Relaxed crystal structures

Zr3Al3N (Fd-3m), relaxed in r2SCAN:
{"group": "Fd-3m", "origin": 2, "cell": {"a": 12.261}, "sites": [["Zr", "48f", 0.4402, 0.125, 0.125], ["Al", "16c", 0, 0, 0], ["Al", "32e", 0.2094, 0.2094, 0.2094], ["N", "16d", 0.5, 0.5, 0.5]]}

Zr4Cu2N (Fd-3m), relaxed in r2SCAN:
{"group": "Fd-3m", "origin": 2, "cell": {"a": 12.287}, "sites": [["Zr", "16c", 0, 0, 0], ["Zr", "48f", 0.4442, 0.125, 0.125], ["Cu", "32e", 0.2074, 0.2074, 0.2074], ["N", "16d", 0.5, 0.5, 0.5]]}
